Relaxed crystal structures

As2Te3 (C2/m), relaxed in HSE06:
{"group": "C2/m", "cell": {"a": 14.972, "b": 4.001, "c": 10.128, "beta": 94.38}, "sites": [["As", "4i", 0.6207, 0, 0.4311], ["As", "4i", 0.2082, 0, 0.1408], ["Te", "4i", 0.0405, 0, 0.2858], ["Te", "4i", 0.7774, 0, 0.3329], ["Te", "4i", 0.3674, 0, 0.0283]]}

Tc2As3 (P-1), relaxed in HSE06:
{"group": "P-1", "cell": {"a": 6.526, "b": 6.59, "c": 7.969, "alpha": 95.89, "beta": 101.68, "gamma": 104.36}, "sites": [["Tc", "2i", 0.9075, 0.9216, 0.1415], ["Tc", "2i", 0.3744, 0.9248, 0.1342], ["Tc", "2i", 0.088, 0.3751, 0.3739], ["Tc", "2i", 0.5316, 0.3645, 0.3647], ["As", "2i", 0.9681, 0.3139, 0.0492], ["As", "2i", 0.4588, 0.3042, 0.04], ["As", "2i", 0.2347, 0.066, 0.3821], ["As", "2i", 0.7383, 0.0925, 0.3531], ["As", "2i", 0.1404, 0.368, 0.6838], ["As", "2i", 0.6267, 0.3441, 0.6786]]}

TcAs4 (P-1), relaxed in HSE06:
{"group": "P-1", "cell": {"a": 5.606, "b": 6.401, "c": 6.357, "alpha": 111.02, "beta": 86.23, "gamma": 115.63}, "sites": [["Tc", "2i", 0.0024, 0.2121, 0.2216], ["As", "2i", 0.1273, 0.8785, 0.1695], ["As", "2i", 0.4521, 0.5071, 0.1949], ["As", "2i", 0.8825, 0.5755, 0.3506], ["As", "2i", 0.557, 0.9511, 0.3023]]}

TcAs4 (Cc), relaxed in HSE06:
{"group": "Cc", "cell": {"a": 5.608, "b": 11.541, "c": 12.729, "beta": 112.12}, "sites": [["Tc", "4a", 0.0081, 0.9748, 0.1108], ["Tc", "4a", 1.0025, 0.8537, 0.8916], ["As", "4a", 0.2788, 0.8197, 0.0882], ["As", "4a", 0.3058, 0.1264, 0.1015], ["As", "4a", 0.7769, 0.1298, 0.1783], ["As", "4a", 0.7391, 0.8276, 0.1521], ["As", "4a", 0.7162, 0.0041, 0.9114], ["As", "4a", 0.735, 0.6965, 0.9117], ["As", "4a", 0.2411, 0.0054, 0.8278], ["As", "4a", 0.2728, 0.7017, 0.8485]]}

HgAs2 (P41212), relaxed in HSE06:
{"group": "P4_12_12", "cell": {"a": 5.636, "c": 20.693}, "sites": [["Hg", "8b", 0.1391, 0.3587, 0.2971], ["As", "8b", 0.0056, 0.0179, 0.1268], ["As", "8b", 0.1817, 0.6996, 0.0614]]}

TcAs4 (Cc), relaxed in r2SCAN:
{"group": "Cc", "cell": {"a": 5.64, "b": 11.595, "c": 12.813, "beta": 112.1}, "sites": [["Tc", "4a", 0.0081, 0.9755, 0.1108], ["Tc", "4a", 0.0021, 0.853, 0.8911], ["As", "4a", 0.2786, 0.821, 0.0874], ["As", "4a", 0.3051, 0.1268, 0.1011], ["As", "4a", 0.7759, 0.1305, 0.1779], ["As", "4a", 0.7386, 0.8288, 0.1517], ["As", "4a", 0.717, 0.0031, 0.9117], ["As", "4a", 0.7347, 0.6962, 0.9109], ["As", "4a", 0.2414, 0.0041, 0.8277], ["As", "4a", 0.2732, 0.701, 0.8478]]}

TcAs3 (Pnma), relaxed in HSE06:
{"group": "Pnma", "cell": {"a": 16.376, "b": 3.243, "c": 5.444}, "sites": [["Tc", "4c", 0.1537, 0.25, 0.3438], ["As", "4c", 0.2092, 0.75, 0.0279], ["As", "4c", 0.1191, 0.75, 0.6653], ["As", "4c", 0.0166, 0.25, 0.1549]]}

TcAs4 (P-1), relaxed in HSE06:
{"group": "P-1", "cell": {"a": 5.609, "b": 6.431, "c": 17.764, "alpha": 86.17, "beta": 95.07, "gamma": 116.17}, "sites": [["Tc", "2i", 0.9917, 0.1154, 0.0744], ["Tc", "2i", 0.953, 0.4418, 0.2597], ["Tc", "2i", 0.6838, 0.1843, 0.4055], ["As", "2i", 0.1167, 0.8046, 0.0565], ["As", "2i", 0.4424, 0.423, 0.0649], ["As", "2i", 0.8626, 0.4211, 0.1168], ["As", "2i", 0.5418, 0.8196, 0.0998], ["As", "2i", 0.5023, 0.1388, 0.2728], ["As", "2i", 0.8288, 0.7543, 0.2735], ["As", "2i", 0.0859, 0.1427, 0.2181], ["As", "2i", 0.4056, 0.7484, 0.2306], ["As", "2i", 0.1267, 0.4955, 0.3906], ["As", "2i", 0.8376, 0.8816, 0.4003], ["As", "2i", 0.2525, 0.8674, 0.4515], ["As", "2i", 0.5335, 0.4762, 0.4341]]}

TcAs4 (C2/c), relaxed in HSE06:
{"group": "C2/c", "cell": {"a": 11.489, "b": 5.595, "c": 23.667, "beta": 94.26}, "sites": [["Tc", "8f", 0.9236, 0.8802, 0.071], ["Tc", "8f", 0.8166, 0.7031, 0.1814], ["As", "8f", 0.7684, 0.5902, 0.0836], ["As", "8f", 0.0763, 0.5761, 0.0742], ["As", "8f", 0.0739, 0.1672, 0.0363], ["As", "8f", 0.7734, 0.1878, 0.0494], ["As", "8f", 0.9754, 0.9831, 0.1702], ["As", "8f", 0.6619, -0.0026, 0.1692], ["As", "8f", 0.6737, 0.384, 0.2168], ["As", "8f", 0.9681, 0.3976, 0.1997]]}
